Relaxed structures from a DFT study of interstitial H in amorphous In-Ga oxide (In:Ga = 1:2)

They can include metastable forms and reference structures, such as a clean host or a free molecule. Learned potentials proposed many of the starting structures, and made any amorphous part.

A periodic cell (Ga48HIn24O108, charge +1), relaxed in r2SCAN:
181
Lattice="13.1812 0 0 0 13.1812 0 0 0 13.1812" pbc="T T T"
O 8.053 8.62 0.193
In 1.281 8.668 0.191
In 3.711 10.854 0.197
Ga 8.204 0.598 0.288
O 2.843 4.494 0.412
O 1.53 1.895 0.522
O 7.849 5.29 0.677
O 5.223 7.308 0.939
Ga 9.702 8.726 0.945
O 8.517 12.105 0.966
Ga 4.806 0.623 1.051
O 8.692 2.182 1.098
In 6.917 3.422 1.107
In 11.97 6.476 1.062
O 3.249 12.764 1.069
O 1.664 10.545 1.373
Ga 10.474 11.82 1.433
In 7.218 7.114 1.538
Ga 6.843 11.389 1.452
Ga 0.735 12.116 1.636
O 4.709 2.375 1.669
In 10.7 2.194 1.933
O 9.356 7.289 2.046
O 12.277 11.322 2.005
O 2.13 8.037 2.096
Ga 2.378 4.81 2.156
O 4.176 10.069 2.233
O 10.051 10.082 2.175
Ga 1.195 2.025 2.312
O 5.687 12.61 2.311
O 0.621 5.55 2.413
O 12.481 8.021 2.354
O 10.442 0.161 2.522
O 12.682 2.82 2.453
O 11.082 5.14 2.581
O 7.173 10.025 2.566
In 4.272 7.743 2.768
O 1.047 0.275 2.908
Ga 12.123 9.765 2.982
O 6.643 3.548 3.138
Ga 2.369 9.925 3.089
O 2.333 3.21 3.155
O 3.478 5.784 3.233
Ga 0.859 7.46 3.345
Ga 12.621 4.443 3.363
O 6.241 7.339 3.396
Ga 4.658 11.448 3.387
Ga 9.896 6.251 3.459
Ga 8.64 10.166 3.577
In 4.698 2.785 3.685
O 0.665 9.58 3.89
O 10.157 2.419 4.02
O 2.896 11.628 4.008
Ga 9.567 0.303 4.184
O 7.91 1.106 4.215
O 8.322 5.668 4.184
O 3.405 8.882 4.351
In 8.212 3.433 4.46
O 8.721 8.604 4.576
O 11.286 9.972 4.606
O 8.867 11.679 4.586
Ga 1.742 12.943 4.579
Ga 7.446 7.231 4.72
O 5.849 11.476 4.782
Ga 6.664 0.016 4.928
O 5.048 0.986 4.864
O 10.848 6.946 4.866
O 1.14 6.793 4.984
O 12.406 4.281 5.172
In 2.821 5.466 5.239
O 4.479 4.038 5.281
Ga 10.419 8.634 5.536
O 0.344 12.211 5.493
O 12.695 1.659 5.643
Ga 11.224 2.817 5.583
O 2.405 1.107 5.655
O 10.348 0.226 5.913
In 13.098 10.212 5.852
O 9.807 4.189 5.955
H 12.934 7.733 6.069
Ga 3.126 8.668 6.12
Ga 12.156 13.122 6.344
O 7.309 3.306 6.375
In 11.386 5.673 6.422
O 3.774 6.94 6.408
Ga 4.032 0.818 6.491
O 6.92 7.521 6.492
O 12.267 8.325 6.503
Ga 5.514 3.634 6.735
O 1.984 4.296 6.738
O 7.224 12.728 6.719
In 1.08 2.414 6.812
O 1.66 9.52 6.817
In 5.632 11.06 6.793
In 9.297 11.666 6.758
O 9.521 9.494 6.959
O 11.637 11.303 7.147
O 4.507 9.366 7.212
Ga 5.375 6.807 7.304
O 5.031 2.023 7.467
Ga 8.911 3.389 7.451
O 4.328 12.484 7.502
O 10.878 2.779 7.593
Ga 8.025 8.656 7.632
O 12.991 6.206 7.796
O 5.267 5.039 7.875
O 10.455 6.926 7.892
O 7.216 10.308 8.037
O 12.253 0.578 8.101
O 8.75 1.66 8.195
Ga 1.185 5.077 8.219
In 6.757 1.031 8.262
O 2.057 1.475 8.444
Ga 12.135 7.754 8.446
Ga 10.446 0.987 8.594
O 0.246 3.487 8.561
Ga 1.455 9.857 8.659
O 8.501 4.608 8.784
O 12.82 9.501 8.86
O 1.779 11.658 8.904
O 9.911 12.329 8.946
Ga 11.588 11.008 9.012
Ga 11.723 3.426 9.114
O 5.283 7.401 9.073
O 8.13 7.568 9.054
Ga 4.309 8.971 9.079
Ga 9.51 6.134 9.308
In 0.639 0.15 9.373
O 2.603 8.822 9.546
O 2.249 5.608 9.559
Ga 6.776 11.104 9.687
In 3.676 12.136 9.657
O 6.597 2.498 9.82
O 10.974 4.917 9.817
In 4.352 5.298 9.817
O 5.026 10.518 9.811
O 6.654 12.891 9.869
O 4.201 0.915 9.97
Ga 2.818 2.102 10.03
O 11.084 1.978 10.177
Ga 7.513 3.97 10.261
O 11.871 7.506 10.311
Ga 6.982 7.038 10.392
O 10.632 10.114 10.399
O 12.417 12.123 10.367
O 6.33 5.337 10.565
O 3.396 3.592 10.962
O 7.895 10.582 11.039
O 1.39 1.255 11.074
O 8.772 6.38 11.081
In 9.583 11.853 11.091
In 5.77 1.321 11.297
In 12.135 5.741 11.312
Ga 11.624 8.94 11.426
O 0.277 4.161 11.512
O 6.051 8.225 11.494
O 8.794 3.596 11.625
O 3.805 6.299 11.599
Ga 9.997 2.188 11.679
O 3.007 11.984 11.691
O 9.022 0.611 11.785
In 2.003 5.329 11.757
O 13.145 9.791 12.122
Ga 12.654 11.577 12.12
Ga 6.979 9.602 12.295
In 0.039 2.31 12.373
O 5.841 3.321 12.54
Ga 9.087 5.264 12.508
Ga 4.515 7.669 12.486
Ga 2.352 0.31 12.645
O 3.936 1.402 12.564
O 0.456 6.734 12.746
O 3.222 8.955 12.659
O 10.895 11.708 12.788
Ga 4.036 3.223 12.946
O 10.884 5.298 12.91
O 11.275 2.154 13.035
O 11.039 8.204 13.028
O 6.402 0.549 13.145
O 0.505 12.75 13.084
O 5.883 10.774 13.161

A periodic cell (Ga48HIn24O108, charge +1), relaxed in HSE06:
181
Lattice="13.1812 0 0 0 13.1812 0 0 0 13.1812" pbc="T T T"
O 8.044 8.627 0.2
In 1.302 8.676 0.183
In 3.719 10.861 0.201
Ga 8.193 0.591 0.272
O 2.845 4.492 0.414
O 1.503 1.881 0.536
O 7.856 5.3 0.664
O 5.215 7.313 0.935
In 11.991 6.497 1.047
Ga 9.691 8.724 0.953
O 8.509 12.111 0.964
Ga 4.805 0.63 1.057
O 8.699 2.17 1.083
In 6.952 3.431 1.101
O 3.259 12.764 1.063
O 1.667 10.546 1.379
Ga 6.84 11.39 1.448
Ga 10.47 11.812 1.431
In 7.207 7.113 1.522
Ga 0.731 12.109 1.643
O 4.71 2.367 1.694
In 10.696 2.165 1.931
O 12.272 11.316 2.006
O 9.32 7.306 2.06
O 2.132 8.043 2.087
Ga 2.377 4.798 2.16
O 4.177 10.075 2.233
O 10.038 10.086 2.17
Ga 1.176 2.02 2.324
O 5.684 12.606 2.303
O 0.626 5.548 2.406
O 12.486 8.02 2.363
O 10.436 0.152 2.525
O 12.659 2.818 2.453
O 11.096 5.194 2.565
O 7.165 10.047 2.579
In 4.271 7.734 2.766
O 1.049 0.268 2.918
Ga 12.143 9.763 2.985
O 6.684 3.532 3.125
Ga 2.377 9.927 3.086
O 2.307 3.208 3.15
O 3.473 5.784 3.23
Ga 12.609 4.452 3.343
Ga 0.873 7.45 3.331
O 6.244 7.326 3.379
Ga 4.664 11.449 3.386
Ga 9.9 6.275 3.456
Ga 8.637 10.165 3.575
In 4.753 2.778 3.69
O 0.673 9.594 3.89
O 10.158 2.438 4.015
O 2.902 11.632 4.007
Ga 9.567 0.286 4.187
O 7.923 1.096 4.238
O 8.339 5.671 4.192
O 3.408 8.877 4.339
In 8.233 3.449 4.463
O 8.715 8.606 4.573
O 11.294 9.964 4.601
O 8.883 11.667 4.592
Ga 1.747 12.936 4.59
Ga 7.445 7.229 4.706
O 5.84 11.488 4.794
O 5.072 0.992 4.872
O 10.833 6.958 4.88
Ga 6.679 0.011 4.953
O 1.168 6.797 4.967
O 12.385 4.301 5.15
In 2.828 5.465 5.233
O 4.482 4.02 5.275
Ga 10.409 8.646 5.537
O 0.342 12.215 5.503
Ga 11.232 2.829 5.579
O 2.414 1.084 5.686
O 12.706 1.679 5.675
In 13.093 10.219 5.844
O 10.366 0.213 5.9
O 9.822 4.191 5.974
H 12.918 7.751 6.088
Ga 3.114 8.668 6.104
O 7.318 3.344 6.358
In 11.385 5.687 6.414
O 3.773 6.944 6.392
Ga 12.165 13.135 6.354
Ga 4.059 0.811 6.49
O 6.905 7.516 6.476
O 12.256 8.344 6.51
Ga 5.522 3.632 6.733
O 1.975 4.304 6.724
In 9.326 11.665 6.746
O 7.241 12.702 6.732
In 1.101 2.419 6.823
O 1.653 9.533 6.803
In 5.626 11.055 6.792
O 9.489 9.498 6.949
O 4.488 9.375 7.196
O 11.627 11.3 7.153
Ga 5.365 6.801 7.294
Ga 8.908 3.378 7.447
O 5.074 2.01 7.46
O 4.349 12.487 7.509
O 10.865 2.753 7.591
Ga 8.001 8.65 7.625
O 12.995 6.225 7.773
O 5.241 5.036 7.865
O 10.466 6.919 7.904
O 7.169 10.275 8.049
O 12.25 0.558 8.117
O 8.742 1.643 8.167
Ga 1.176 5.087 8.205
In 6.768 1.006 8.28
O 2.028 1.502 8.478
O 0.221 3.511 8.533
Ga 12.136 7.756 8.453
Ga 10.44 0.982 8.598
Ga 1.452 9.868 8.646
O 8.51 4.58 8.794
O 12.822 9.505 8.858
O 1.792 11.665 8.917
O 8.114 7.54 9.03
Ga 11.593 11.012 9.02
O 9.913 12.328 8.959
Ga 11.706 3.422 9.099
O 5.27 7.402 9.057
Ga 4.298 8.973 9.056
Ga 9.504 6.117 9.297
In 0.642 0.147 9.38
O 2.595 8.82 9.514
O 2.241 5.582 9.558
Ga 6.757 11.089 9.689
In 3.681 12.138 9.671
O 10.985 4.921 9.811
In 4.337 5.309 9.81
O 5.006 10.511 9.81
O 6.631 2.462 9.851
O 6.617 12.872 9.868
O 4.181 0.917 9.985
Ga 2.803 2.104 10.062
O 11.062 1.986 10.169
Ga 7.512 3.959 10.269
O 11.9 7.508 10.322
Ga 6.976 7.024 10.378
O 10.647 10.117 10.413
O 12.437 12.112 10.369
O 6.318 5.324 10.536
O 3.4 3.597 10.969
O 7.889 10.585 11.037
O 1.372 1.257 11.09
O 8.76 6.368 11.063
In 9.584 11.842 11.092
In 5.746 1.319 11.303
In 12.141 5.738 11.303
Ga 11.631 8.935 11.437
O 0.283 4.174 11.536
O 6.061 8.21 11.492
O 8.802 3.599 11.629
O 3.792 6.311 11.588
Ga 9.996 2.182 11.683
O 3.025 11.995 11.7
O 9.035 0.599 11.786
In 2.01 5.326 11.762
O 13.14 9.789 12.145
Ga 12.653 11.574 12.125
Ga 6.979 9.596 12.289
In 0.042 2.327 12.386
Ga 9.097 5.27 12.498
Ga 4.515 7.672 12.48
O 3.925 1.42 12.576
O 5.846 3.322 12.569
Ga 2.348 0.308 12.657
O 0.466 6.748 12.746
O 3.233 8.967 12.66
O 10.894 11.714 12.787
O 10.89 5.334 12.898
O 11.281 2.161 13.032
Ga 4.045 3.233 12.957
O 11.029 8.212 13.038
O 6.392 0.554 13.135
O 0.514 12.729 13.091
O 5.886 10.765 13.16

A periodic cell (Ga48HIn24O108, charge -1), relaxed in r2SCAN:
181
Lattice="13.1812 0 0 0 13.1812 0 0 0 13.1812" pbc="T T T"
In 1.34 8.659 0.064
O 5.91 10.755 0.056
In 3.74 10.851 0.235
Ga 8.226 0.586 0.276
O 8.001 8.583 0.297
O 2.878 4.475 0.417
O 1.567 1.882 0.516
H 12.953 5.769 0.529
O 7.758 5.248 0.667
Ga 4.854 0.6 1.03
O 5.251 7.287 0.97
Ga 9.647 8.748 1.017
O 8.527 12.09 0.956
O 8.682 2.166 1.105
In 6.881 3.358 1.13
O 3.293 12.761 1.099
In 11.484 6.457 1.192
O 1.701 10.52 1.365
Ga 10.49 11.797 1.445
Ga 6.89 11.366 1.519
In 7.23 7.024 1.613
O 4.823 2.336 1.675
Ga 0.717 12.052 1.655
In 10.722 2.195 1.914
O 2.138 8.012 2.05
O 12.276 11.25 2.013
O 9.5 7.181 2.066
Ga 2.489 4.724 2.185
O 10.037 10.085 2.216
Ga 1.257 1.962 2.309
O 4.187 10.055 2.279
O 5.718 12.599 2.341
O 12.757 2.774 2.407
O 12.446 7.954 2.425
O 10.464 0.139 2.495
O 10.978 4.96 2.719
O 0.809 5.433 2.665
O 7.24 10.043 2.666
In 4.281 7.764 2.764
O 1.06 0.224 2.916
Ga 12.128 9.705 3.041
O 2.473 3.087 3.137
Ga 2.35 9.903 3.107
O 6.635 3.547 3.175
O 3.56 5.768 3.245
Ga 0.868 7.326 3.208
Ga 12.638 4.363 3.326
O 6.246 7.402 3.427
Ga 4.664 11.451 3.416
In 4.716 2.698 3.704
Ga 9.886 6.144 3.658
Ga 8.719 10.179 3.683
O 0.664 9.628 3.91
O 10.255 2.315 3.975
O 2.908 11.613 4.044
Ga 9.639 0.371 4.183
O 7.924 1.098 4.207
O 8.23 5.699 4.216
O 3.367 8.841 4.368
In 8.172 3.314 4.489
O 8.776 8.58 4.625
O 11.23 9.971 4.625
O 8.85 11.75 4.616
Ga 1.732 12.912 4.607
Ga 7.441 7.287 4.767
O 5.855 11.447 4.817
O 5.071 0.932 4.897
O 10.921 6.957 4.882
Ga 6.715 13.148 4.932
O 1.193 6.822 4.952
O 12.465 4.374 5.156
In 2.92 5.453 5.233
O 4.471 3.973 5.295
O 0.322 12.203 5.513
Ga 11.231 2.974 5.61
O 2.385 1.099 5.668
O 12.677 1.74 5.652
Ga 10.46 8.608 5.692
O 9.651 3.99 5.793
O 10.361 0.256 5.94
In 13.06 10.167 5.887
In 12.588 6.361 5.983
Ga 3.116 8.688 6.149
Ga 12.168 13.173 6.348
O 3.774 6.952 6.422
Ga 4.009 0.792 6.508
O 7.248 3.161 6.459
O 6.885 7.598 6.516
O 12.139 8.424 6.612
O 1.909 4.379 6.69
O 7.229 12.751 6.742
In 1.056 2.459 6.832
Ga 5.492 3.603 6.767
In 5.629 11.071 6.835
In 9.335 11.73 6.787
O 1.662 9.542 6.855
O 9.443 9.601 6.97
O 4.501 9.369 7.244
O 11.649 11.358 7.19
Ga 5.374 6.843 7.331
Ga 8.949 3.427 7.421
O 4.948 2.012 7.505
O 4.279 12.454 7.515
O 10.903 2.905 7.615
Ga 8.012 8.714 7.672
O 5.301 5.057 7.849
O 0.076 6.441 7.948
O 10.474 7.006 7.931
O 12.282 0.662 8.093
O 7.159 10.338 8.111
In 6.789 1.097 8.216
O 8.787 1.727 8.262
Ga 1.271 5.113 8.293
O 2.045 1.513 8.451
Ga 12.05 7.825 8.5
Ga 10.492 1.078 8.617
O 0.272 3.568 8.578
O 8.584 4.658 8.749
Ga 1.435 9.867 8.696
O 1.741 11.686 8.931
O 12.821 9.553 8.976
Ga 11.597 11.05 9.041
O 9.933 12.411 8.963
Ga 11.733 3.584 9.124
O 5.289 7.414 9.099
O 8.125 7.619 9.061
Ga 4.329 8.989 9.122
Ga 9.619 6.202 9.325
In 0.622 0.195 9.395
O 2.452 5.581 9.528
O 2.627 8.907 9.607
O 6.507 2.564 9.743
Ga 6.767 11.157 9.747
In 3.632 12.111 9.694
In 4.477 5.219 9.837
O 5.026 10.547 9.872
O 6.705 12.956 9.86
O 4.192 0.878 9.992
Ga 2.828 2.083 10.04
O 11.033 4.998 9.966
Ga 7.568 3.954 10.138
O 11.136 2.063 10.179
Ga 7.015 7.053 10.387
O 11.714 7.533 10.375
O 10.609 10.177 10.414
O 12.393 12.195 10.397
O 6.418 5.322 10.539
O 3.436 3.556 10.967
O 1.398 1.268 11.095
O 8.743 6.423 11.069
O 7.884 10.634 11.108
In 9.589 11.906 11.091
In 5.793 1.342 11.27
O 0.341 4.223 11.492
In 12.186 5.851 11.532
O 6.092 8.237 11.504
Ga 11.589 8.985 11.45
O 8.722 3.536 11.571
O 3.988 6.205 11.643
Ga 10.038 2.238 11.67
In 2.088 5.409 11.694
O 2.99 11.969 11.733
O 9.061 0.65 11.788
O 0.817 7.002 12.114
Ga 12.645 11.619 12.138
O 13.106 9.839 12.15
Ga 6.998 9.596 12.343
In 0.085 2.42 12.389
Ga 8.934 5.221 12.429
O 5.853 3.29 12.517
Ga 4.58 7.642 12.5
O 3.955 1.384 12.574
Ga 2.354 0.308 12.677
O 3.327 8.962 12.664
O 10.893 11.746 12.803
Ga 4.041 3.222 12.882
O 10.671 5.228 12.868
O 11.309 2.178 13.033
O 6.427 0.523 13.109
O 10.965 8.272 13.059
O 0.521 12.744 13.127

A periodic cell (Ga48HIn24O108, charge -1), relaxed in HSE06:
181
Lattice="13.1812 0 0 0 13.1812 0 0 0 13.1812" pbc="T T T"
In 1.364 8.665 0.041
O 5.905 10.747 0.052
In 3.742 10.859 0.246
Ga 8.213 0.58 0.26
O 7.969 8.586 0.319
O 2.902 4.463 0.406
O 1.538 1.861 0.529
H 12.943 5.923 0.507
O 7.759 5.245 0.662
O 8.517 12.093 0.943
Ga 4.856 0.607 1.031
O 5.232 7.274 0.967
Ga 9.612 8.765 1.037
O 8.681 2.151 1.096
In 6.894 3.353 1.138
O 3.305 12.768 1.092
In 11.451 6.502 1.195
O 1.712 10.52 1.367
Ga 10.482 11.787 1.44
Ga 6.884 11.37 1.507
In 7.209 7.009 1.599
O 4.871 2.324 1.7
Ga 0.709 12.036 1.664
In 10.721 2.155 1.908
O 2.128 8.015 2.033
O 12.264 11.234 2
O 9.482 7.193 2.072
Ga 2.508 4.682 2.175
O 10.003 10.102 2.221
Ga 1.244 1.94 2.322
O 4.185 10.053 2.285
O 5.713 12.593 2.332
O 12.743 2.753 2.414
O 10.456 0.125 2.494
O 12.445 7.95 2.483
O 0.81 5.382 2.603
O 10.988 5.008 2.714
O 7.218 10.077 2.683
In 4.273 7.76 2.758
O 1.059 0.202 2.932
O 2.486 3.055 3.117
Ga 0.881 7.244 3.141
Ga 12.16 9.712 3.063
Ga 2.351 9.91 3.113
O 6.663 3.547 3.176
O 3.53 5.769 3.241
Ga 12.623 4.357 3.303
O 6.242 7.394 3.407
Ga 4.683 11.444 3.417
In 4.756 2.682 3.711
Ga 9.883 6.162 3.664
Ga 8.7 10.194 3.688
O 0.671 9.737 3.924
O 10.269 2.316 3.961
O 2.934 11.619 4.05
Ga 9.647 0.376 4.186
O 7.938 1.103 4.236
O 8.234 5.71 4.226
O 3.354 8.828 4.354
In 8.182 3.318 4.494
O 8.764 8.594 4.62
O 11.233 9.973 4.627
O 8.852 11.758 4.626
Ga 1.744 12.896 4.625
Ga 7.437 7.295 4.752
O 5.858 11.457 4.831
O 5.102 0.935 4.907
O 1.182 6.79 4.898
O 10.884 6.956 4.925
Ga 6.74 13.14 4.956
O 12.454 4.394 5.13
In 2.927 5.448 5.231
O 4.464 3.953 5.288
Ga 11.246 2.986 5.608
O 0.341 12.218 5.562
O 2.405 1.083 5.69
O 12.694 1.762 5.687
Ga 10.452 8.623 5.693
O 9.658 3.971 5.788
O 10.385 0.247 5.926
In 12.593 6.389 5.949
In 13.05 10.181 5.896
Ga 3.11 8.698 6.136
Ga 12.181 0.011 6.364
O 7.253 3.212 6.443
O 3.766 6.96 6.401
Ga 4.039 0.783 6.506
O 6.872 7.599 6.5
O 12.134 8.434 6.607
O 1.909 4.383 6.683
In 1.084 2.464 6.844
Ga 5.495 3.601 6.761
O 1.655 9.544 6.847
In 5.632 11.068 6.836
In 9.367 11.731 6.775
O 7.25 12.73 6.758
O 9.414 9.608 6.96
O 4.49 9.378 7.228
O 11.632 11.361 7.199
Ga 5.365 6.844 7.313
Ga 8.947 3.419 7.413
O 4.992 1.998 7.5
O 4.304 12.455 7.523
O 10.898 2.904 7.616
Ga 8 8.704 7.671
O 5.266 5.059 7.829
O 0.067 6.446 7.911
O 10.464 7.046 7.977
O 12.277 0.65 8.115
O 7.123 10.306 8.122
In 6.804 1.067 8.235
O 8.787 1.707 8.216
Ga 1.254 5.122 8.278
O 2.028 1.529 8.476
Ga 12.057 7.828 8.506
Ga 10.488 1.077 8.626
O 0.259 3.583 8.567
Ga 1.434 9.88 8.685
O 8.601 4.631 8.763
O 1.757 11.694 8.942
O 8.093 7.589 9.044
O 12.822 9.563 8.961
O 9.936 12.413 8.983
Ga 11.723 3.588 9.117
O 5.261 7.411 9.079
Ga 4.318 8.993 9.1
Ga 11.599 11.056 9.052
Ga 9.615 6.186 9.327
In 0.629 0.191 9.401
O 2.428 5.565 9.528
O 2.621 8.912 9.585
Ga 6.756 11.138 9.748
In 3.638 12.108 9.711
O 6.554 2.52 9.768
In 4.455 5.254 9.81
O 5.012 10.539 9.87
O 6.685 12.932 9.862
O 4.182 0.873 10.007
O 11.057 5.014 9.964
Ga 2.822 2.079 10.061
Ga 7.568 3.945 10.149
O 11.114 2.076 10.173
Ga 7.007 7.033 10.383
O 11.765 7.544 10.397
O 10.619 10.184 10.428
O 12.419 12.183 10.4
O 6.398 5.308 10.501
O 3.452 3.562 10.948
O 1.387 1.271 11.104
O 8.728 6.403 11.061
O 7.878 10.626 11.109
In 9.583 11.895 11.094
In 5.783 1.329 11.271
O 0.346 4.232 11.542
In 12.2 5.859 11.542
O 6.097 8.218 11.504
Ga 11.583 8.986 11.468
O 8.736 3.54 11.573
O 3.985 6.209 11.629
Ga 10.036 2.229 11.674
In 2.096 5.406 11.692
O 3.005 11.978 11.744
O 9.067 0.64 11.786
O 0.855 6.999 12.117
Ga 12.642 11.614 12.144
O 13.098 9.834 12.174
Ga 6.988 9.588 12.34
In 0.087 2.423 12.402
Ga 8.945 5.217 12.431
O 5.875 3.277 12.528
Ga 4.576 7.64 12.495
O 3.946 1.406 12.584
Ga 2.354 0.307 12.69
O 3.342 8.974 12.664
Ga 4.064 3.242 12.839
O 10.889 11.757 12.799
O 10.678 5.258 12.867
O 11.312 2.181 13.031
O 6.416 0.511 13.094
O 10.924 8.306 13.073
O 0.528 12.721 13.135

A periodic cell (Ga48HIn24O108, charge -1), relaxed in r2SCAN:
181
Lattice="13.1812 0 0 0 13.1812 0 0 0 13.1812" pbc="T T T"
O 5.82 10.779 0.009
Ga 8.176 0.633 0.237
In 1.214 8.603 0.198
In 3.641 10.824 0.247
O 7.95 8.634 0.342
O 2.96 4.428 0.378
O 1.539 1.871 0.514
O 7.869 5.221 0.667
O 8.452 12.142 0.891
Ga 4.809 0.614 1.037
O 5.258 7.255 0.965
O 8.67 2.183 1.086
In 6.886 3.378 1.141
In 11.54 6.68 1.101
Ga 9.595 8.853 1.092
O 3.253 12.775 1.085
O 1.65 10.511 1.393
Ga 6.806 11.438 1.448
Ga 10.407 11.842 1.425
In 7.24 6.993 1.563
O 4.878 2.346 1.688
O 13.107 7.778 1.748
Ga 0.641 12.023 1.672
In 10.708 2.176 1.889
O 9.447 7.2 1.999
O 12.175 11.255 1.996
O 2.392 8.058 2.115
Ga 2.612 4.565 2.156
O 9.723 10.283 2.208
Ga 1.235 1.91 2.309
O 4.165 10.077 2.268
O 12.73 2.728 2.402
O 0.867 5.257 2.386
O 5.672 12.647 2.354
O 10.409 0.17 2.495
O 11.134 5.169 2.603
H 11.242 8.509 2.691
O 6.982 10.151 2.689
In 4.376 7.813 2.803
O 1.016 0.186 2.936
Ga 1.126 7.068 2.978
O 2.507 2.976 3.138
Ga 12.063 9.751 3.096
Ga 2.336 9.876 3.132
O 6.646 3.615 3.18
O 3.531 5.742 3.226
Ga 12.677 4.357 3.251
O 6.302 7.364 3.415
Ga 4.697 11.416 3.428
Ga 9.93 6.221 3.57
In 4.798 2.622 3.731
Ga 8.484 10.28 3.666
O 10.25 2.403 3.942
O 0.601 9.671 3.892
O 2.925 11.607 4.053
Ga 9.612 0.445 4.175
O 8.312 5.727 4.199
O 7.913 1.181 4.257
O 3.429 8.9 4.413
In 8.182 3.394 4.501
O 8.732 8.675 4.577
O 8.671 11.849 4.616
Ga 1.767 12.907 4.611
O 11.205 10.193 4.709
O 1.192 6.699 4.77
O 10.912 7.064 4.818
Ga 7.491 7.294 4.766
O 5.141 0.895 4.937
O 5.847 11.429 4.862
Ga 6.806 13.085 4.951
O 12.452 4.427 5.072
In 2.968 5.416 5.226
O 4.485 3.922 5.298
O 12.683 1.785 5.644
Ga 11.243 3.027 5.591
Ga 10.441 8.731 5.611
O 0.375 12.245 5.582
O 2.43 1.105 5.666
O 9.668 4.029 5.821
O 10.376 0.253 5.887
In 12.601 6.436 5.866
In 13.061 10.215 5.892
Ga 3.136 8.705 6.17
Ga 12.177 0.028 6.335
O 3.774 6.949 6.405
Ga 4.052 0.773 6.512
O 7.257 3.235 6.458
O 6.91 7.578 6.517
O 12.111 8.453 6.563
O 1.922 4.389 6.687
In 1.092 2.456 6.818
Ga 5.497 3.598 6.79
In 9.357 11.745 6.769
O 7.258 12.717 6.791
O 1.642 9.505 6.853
In 5.635 11.052 6.867
O 9.415 9.623 6.958
O 11.63 11.4 7.205
Ga 5.377 6.853 7.328
O 4.502 9.351 7.285
Ga 8.94 3.436 7.432
O 4.983 1.997 7.529
O 4.29 12.443 7.541
O 10.895 2.889 7.596
Ga 8.036 8.689 7.7
O 5.255 5.062 7.849
O 0.02 6.446 7.864
O 10.393 7.085 7.955
O 12.285 0.682 8.087
In 6.807 1.066 8.242
O 8.791 1.716 8.229
O 7.127 10.275 8.153
Ga 1.236 5.142 8.259
O 2.043 1.506 8.447
Ga 12.01 7.856 8.439
Ga 10.489 1.069 8.609
O 0.273 3.577 8.551
Ga 1.413 9.855 8.691
O 8.546 4.645 8.78
O 12.791 9.569 8.934
O 1.739 11.67 8.912
Ga 11.579 11.072 9.046
O 9.922 12.423 8.977
Ga 11.737 3.551 9.085
O 5.235 7.386 9.109
O 8.06 7.581 9.091
Ga 4.293 8.97 9.153
Ga 9.557 6.199 9.302
In 0.623 0.176 9.379
O 2.351 5.608 9.565
O 2.582 8.872 9.606
In 3.615 12.096 9.704
O 6.579 2.517 9.79
In 4.416 5.305 9.815
Ga 6.737 11.11 9.769
O 11.005 4.984 9.884
O 4.99 10.52 9.913
O 6.698 12.911 9.874
O 4.188 0.862 9.986
Ga 2.832 2.075 10.028
O 11.146 2.053 10.167
Ga 7.55 3.963 10.214
O 11.772 7.564 10.344
O 10.579 10.184 10.396
O 12.398 12.191 10.399
Ga 7.004 7.035 10.464
O 6.373 5.321 10.565
O 3.458 3.567 10.913
O 1.401 1.251 11.082
O 8.773 6.415 11.104
O 7.86 10.598 11.125
In 9.537 11.901 11.091
In 5.793 1.281 11.259
In 12.228 5.811 11.332
Ga 11.55 8.998 11.436
O 0.325 4.151 11.479
O 6.041 8.221 11.532
Ga 10.033 2.214 11.639
O 8.816 3.598 11.584
O 3.91 6.23 11.645
O 9.005 0.674 11.743
In 2.052 5.356 11.744
O 2.946 11.964 11.731
O 13.077 9.818 12.145
Ga 12.618 11.602 12.143
In 0.058 2.345 12.37
O 0.627 6.763 12.423
Ga 6.936 9.597 12.367
O 5.921 3.271 12.492
Ga 9.089 5.244 12.47
Ga 4.504 7.65 12.539
O 3.942 1.397 12.564
Ga 2.334 0.304 12.682
O 3.198 8.921 12.679
Ga 4.107 3.231 12.778
O 10.853 11.781 12.785
O 10.883 5.337 12.883
O 11.282 2.178 13.017
O 10.855 8.366 13.05
O 6.379 0.496 13.106
O 0.478 12.738 13.139
